Relaxed structures: I4mm Pb2ZrTiO6(100) [perovskite (110)] on R-3m NaTmS2(10-14)

2 cells of Pb2ZrTiO6(100) on 3 of NaTmS2(10-14), with [001] along [20-2-1]; the film is strained by +2.8% and −4.1% in the plane and +1.5% along its normal. The learned potential PET-MAD placed the film on the substrate, for up to three pairs of terminations. DFT then relaxed up to 6 Å on each side of the interface, with the rest of the substrate held and the rest of the film rigid, and the same atoms of each slab alone.

The interface (21 Na, 84 O, 28 Pb, 42 S, 14 Ti, 21 Tm and 14 Zr atoms), relaxed in r2SCAN+rVV10:
224
Lattice="0 7.9459 0 -11.6881 0 0 0 0 53.76" pbc="T T F"
S -9.737 6.443 7.392
S -5.841 6.443 7.392
S -1.945 6.443 7.392
Na -11.685 4.378 7.523
Na -7.79 4.378 7.523
Na -3.894 4.378 7.523
S -9.739 2.208 7.604
S -5.843 2.208 7.604
S -1.947 2.208 7.604
Tm -7.791 0.276 7.691
Tm -3.895 0.276 7.691
Tm 0.001 0.276 7.691
S -7.792 0.431 10.339
S -3.896 0.431 10.339
S 0 0.431 10.339
Tm -9.741 2.361 10.338
Tm -5.844 2.361 10.338
Tm -1.948 2.361 10.338
Na -9.741 6.289 10.332
Na -5.845 6.289 10.332
Na -1.949 6.289 10.332
S -7.793 4.237 10.43
S -3.897 4.237 10.43
S -0.001 4.237 10.43
S -9.74 2.413 13.106
S -5.844 2.413 13.106
S -1.948 2.413 13.106
Na -7.792 0.305 13.19
Na -3.896 0.305 13.19
Na 0 0.305 13.19
Tm -7.792 4.278 13.19
Tm -3.896 4.278 13.19
Tm 0 4.278 13.19
S -9.74 6.143 13.273
S -5.844 6.143 13.273
S -1.948 6.143 13.273
S -7.792 4.323 15.888
S -3.896 4.323 15.888
S 0 4.323 15.888
Na -9.74 2.215 15.971
Na -5.844 2.215 15.971
Na -1.948 2.215 15.971
Tm -9.74 6.188 15.971
Tm -5.844 6.188 15.971
Tm -1.948 6.188 15.971
S -7.792 0.107 16.054
S -3.896 0.107 16.054
S 0 0.107 16.054
S -9.74 6.233 18.669
S -5.844 6.233 18.669
S -1.948 6.233 18.669
Tm -7.792 0.152 18.752
Tm -3.896 0.152 18.752
Tm 0 0.152 18.752
S -9.74 2.018 18.836
S -5.844 2.018 18.836
S -1.948 2.018 18.836
Na -7.792 4.125 18.752
Na -3.896 4.125 18.752
Na 0 4.125 18.752
S -3.896 0.221 21.442
S -7.789 0.222 21.474
S -0.009 0.216 21.477
Tm -5.827 2.081 21.539
Tm -1.951 2.104 21.533
S -7.819 3.962 21.546
Na -1.941 6.043 21.521
Tm -9.761 2.045 21.57
S -3.888 3.942 21.609
Na -9.76 6.088 21.618
Na -5.837 6.06 21.575
S -11.681 3.936 21.68
Tm -7.783 4.058 24.105
S -5.877 2.197 24.246
Na -4.029 7.938 24.184
S -1.995 2.092 24.256
S -9.688 2.172 24.32
S -1.95 5.944 24.348
Tm -11.663 4.035 24.44
Tm -3.948 4.072 24.402
Na -11.615 0.032 24.492
S -5.907 5.826 24.502
Na -7.657 0.069 24.606
S -9.663 5.8 24.775
O -0.507 3.905 26.509
O -3.647 3.966 26.483
O -0.558 0.091 26.721
O -6.948 0.07 26.967
Pb -2.038 2.151 27.03
Pb -1.839 5.989 27.057
Pb -7.904 6.111 27.587
O -5.168 1.919 27.889
O -5.376 6.023 27.937
O -10.628 1.923 28.003
Pb -8.148 1.889 27.964
O -10.977 6.047 28.047
Ti -11.111 0.036 28.113
Ti -5.379 0.066 28.121
Zr -4.929 4.012 28.068
Zr -11.001 4 28.203
O -9.111 7.858 28.905
O -3.627 7.884 29.065
O -9.305 4.04 29.344
O -0.537 0.078 29.547
O -0.705 3.849 29.522
O -6.503 3.885 29.47
O -3.563 3.976 29.462
O -6.351 0.052 29.629
Zr -2.437 0.027 30.643
O -7.967 2.013 30.686
Ti -8.126 4.018 30.745
Zr -8.169 0.001 30.791
Pb -5.447 2.16 30.84
Ti -2.303 4.005 30.824
O -7.834 5.89 30.808
O -2.025 5.891 30.849
O -2.083 2.023 30.934
Pb -5.41 6.063 30.895
Pb -11.377 2.021 30.972
Pb -11.349 6.088 30.979
O -6.587 3.839 32.212
O -9.368 3.91 32.234
O -0.747 3.912 32.231
O -3.541 3.94 32.259
O -9.554 7.836 32.258
O -6.547 7.838 32.262
O -3.71 7.836 32.258
O -0.703 7.838 32.262
Ti -10.971 0.071 33.67
Ti -5.127 0.071 33.67
O -10.97 1.905 33.665
O -5.126 1.905 33.665
Pb -8.047 2.32 33.675
Pb -2.203 2.32 33.675
Zr -10.971 4.061 33.67
Zr -5.127 4.061 33.67
O -10.971 6.026 33.666
O -5.127 6.026 33.666
Pb -8.046 6.282 33.675
Pb -2.202 6.282 33.675
O -9.469 3.865 35.146
O -6.632 3.863 35.141
O -3.625 3.865 35.146
O -0.788 3.863 35.141
O -9.549 7.838 35.074
O -6.552 7.839 35.069
O -3.705 7.838 35.074
O -0.708 7.839 35.069
O -8.048 5.878 36.548
O -2.204 5.878 36.548
Zr -8.049 0.089 36.554
Zr -2.205 0.089 36.554
O -8.049 2.053 36.55
O -2.205 2.053 36.55
Pb -10.968 2.309 36.558
Pb -5.124 2.309 36.558
Ti -8.049 4.043 36.553
Ti -2.205 4.043 36.553
Pb -10.969 6.293 36.559
Pb -5.125 6.293 36.559
O -9.474 3.866 37.953
O -6.627 3.865 37.958
O -3.63 3.866 37.953
O -0.783 3.865 37.958
O -9.554 7.836 38.025
O -6.547 7.838 38.029
O -3.71 7.836 38.025
O -0.703 7.838 38.029
Ti -10.971 0.071 39.437
Ti -5.127 0.071 39.437
O -10.97 1.905 39.432
O -5.126 1.905 39.432
Pb -8.047 2.32 39.442
Pb -2.203 2.32 39.442
Zr -10.971 4.061 39.437
Zr -5.127 4.061 39.437
O -10.971 6.026 39.434
O -5.127 6.026 39.434
Pb -8.046 6.282 39.442
Pb -2.202 6.282 39.442
O -9.549 7.838 40.841
O -6.552 7.839 40.836
O -3.705 7.838 40.841
O -0.708 7.839 40.836
O -9.469 3.865 40.913
O -6.632 3.863 40.908
O -3.625 3.865 40.913
O -0.788 3.863 40.908
Pb -10.657 6.14 42.169
Pb -4.813 6.14 42.169
O -8.144 2.04 42.318
O -2.3 2.04 42.318
Pb -10.604 2.194 42.315
Pb -4.759 2.194 42.315
Ti -7.934 4.017 42.346
Ti -2.09 4.017 42.346
O -8.183 5.873 42.293
O -2.339 5.873 42.293
Zr -7.884 0.043 42.372
Zr -2.04 0.043 42.372
O -9.709 7.905 43.528
O -3.865 7.905 43.528
O -6.505 3.981 43.579
O -0.661 3.981 43.579
O -9.389 3.886 43.825
O -3.545 3.886 43.825
O -6.766 7.883 44.033
O -0.922 7.883 44.033
Ti -10.595 0.026 45.129
Ti -4.751 0.026 45.129
Zr -11.141 4.026 45.148
Zr -5.297 4.026 45.148
O -11.073 1.887 45.272
O -5.229 1.887 45.272
Pb -7.85 2.068 45.285
Pb -2.006 2.068 45.285
Pb -7.85 6.087 45.301
Pb -2.006 6.087 45.301
O -11.07 6.082 45.353
O -5.226 6.082 45.353
O -9.183 0.006 46.185
O -3.339 0.006 46.185
O -6.883 3.945 46.301
O -1.038 3.945 46.301

The strained slab of I4mm Pb2ZrTiO6(100) [perovskite (110)] alone (84 O, 28 Pb, 14 Ti and 14 Zr atoms), relaxed in r2SCAN+rVV10:
140
Lattice="0 7.9459 0 -11.6881 0 0 0 0 33.6" pbc="T T F"
Pb -2.266 2.555 6.68
O -0.782 4.028 7.229
O -3.631 4.178 7.214
O -0.928 0.033 7.481
O -6.926 0.027 7.715
Pb -2.045 5.943 8.197
O -10.688 1.899 8.39
O -5.015 1.881 8.409
Pb -8.214 1.853 8.549
Ti -11.303 0.059 8.632
O -10.987 6.055 8.623
Pb -7.931 6.107 8.588
Zr -4.931 3.944 8.723
Zr -11.126 3.954 8.738
O -5.479 5.967 8.702
Ti -5.388 0.082 8.766
O -9.115 0.03 9.622
O -3.632 7.76 9.768
O -6.604 3.7 10.03
O -9.412 3.904 10.001
O -0.534 0.073 10.216
O -0.72 3.88 10.168
O -3.63 4.023 10.186
O -6.329 0.211 10.303
O -7.822 5.907 11.155
Zr -2.423 0.042 11.312
Ti -8.171 3.988 11.349
Zr -8.15 0.046 11.471
Pb -5.451 2.187 11.527
Ti -2.298 4.007 11.495
O -2.002 5.896 11.468
Pb -5.368 6.086 11.524
Pb -11.371 2.038 11.606
O -7.989 2.043 11.555
O -2.09 2.041 11.58
Pb -11.318 6.11 11.587
O -6.558 3.953 12.826
O -0.734 3.904 12.879
O -9.356 4.001 12.885
O -9.552 7.839 12.915
O -6.545 7.841 12.919
O -3.708 7.839 12.915
O -0.701 7.841 12.919
O -3.504 3.963 12.951
Ti -10.969 0.073 14.327
Ti -5.125 0.073 14.327
O -10.967 1.907 14.322
O -5.123 1.907 14.322
Pb -8.044 2.322 14.332
Pb -2.2 2.322 14.332
Zr -10.968 4.064 14.327
Zr -5.124 4.064 14.327
O -10.969 6.028 14.323
O -5.125 6.028 14.323
Pb -8.043 6.284 14.332
Pb -2.199 6.284 14.332
O -9.547 7.84 15.731
O -6.55 7.841 15.726
O -3.703 7.84 15.731
O -0.706 7.841 15.726
O -9.467 3.868 15.803
O -6.63 3.866 15.798
O -3.623 3.868 15.803
O -0.785 3.866 15.798
Zr -8.046 0.091 17.211
Zr -2.202 0.091 17.211
O -8.047 2.055 17.207
O -2.203 2.055 17.207
Pb -10.965 2.311 17.215
Pb -5.121 2.311 17.215
Ti -8.047 4.046 17.21
Ti -2.203 4.046 17.21
O -8.045 5.88 17.205
O -2.201 5.88 17.205
Pb -10.966 6.295 17.215
Pb -5.122 6.295 17.215
O -9.472 3.868 18.609
O -6.625 3.867 18.614
O -3.628 3.868 18.609
O -0.781 3.867 18.614
O -9.552 7.839 18.682
O -6.545 7.841 18.686
O -3.708 7.839 18.682
O -0.701 7.841 18.686
Ti -10.969 0.073 20.094
Ti -5.125 0.073 20.094
O -10.967 1.907 20.089
O -5.123 1.907 20.089
Pb -8.044 2.322 20.099
Pb -2.2 2.322 20.099
Zr -10.968 4.064 20.094
Zr -5.124 4.064 20.094
O -10.969 6.028 20.09
O -5.125 6.028 20.09
Pb -8.043 6.284 20.099
Pb -2.199 6.284 20.099
O -9.547 7.84 21.498
O -6.55 7.841 21.493
O -3.703 7.84 21.498
O -0.706 7.841 21.493
O -9.467 3.868 21.57
O -6.63 3.866 21.565
O -3.623 3.868 21.57
O -0.785 3.866 21.565
Pb -10.654 6.142 22.826
Pb -4.81 6.142 22.826
O -8.181 5.876 22.95
O -2.337 5.876 22.95
Zr -7.881 0.045 23.029
Zr -2.037 0.045 23.029
O -8.142 2.042 22.974
O -2.298 2.042 22.974
Pb -10.601 2.197 22.972
Pb -4.757 2.197 22.972
Ti -7.931 4.02 23.003
Ti -2.087 4.02 23.003
O -6.503 3.983 24.236
O -0.659 3.983 24.236
O -9.707 7.907 24.185
O -3.862 7.907 24.185
O -9.386 3.888 24.482
O -3.542 3.888 24.482
O -6.763 7.885 24.69
O -0.919 7.885 24.69
Ti -10.593 0.028 25.786
Ti -4.749 0.028 25.786
Zr -11.139 4.028 25.804
Zr -5.295 4.028 25.804
O -11.07 1.889 25.928
O -5.226 1.889 25.928
Pb -7.847 2.07 25.941
Pb -2.003 2.07 25.941
O -11.068 6.084 26.01
Pb -7.848 6.089 25.958
O -5.224 6.084 26.01
Pb -2.003 6.089 25.958
O -9.181 0.008 26.842
O -3.337 0.008 26.842
O -6.88 3.948 26.958
O -1.036 3.948 26.958
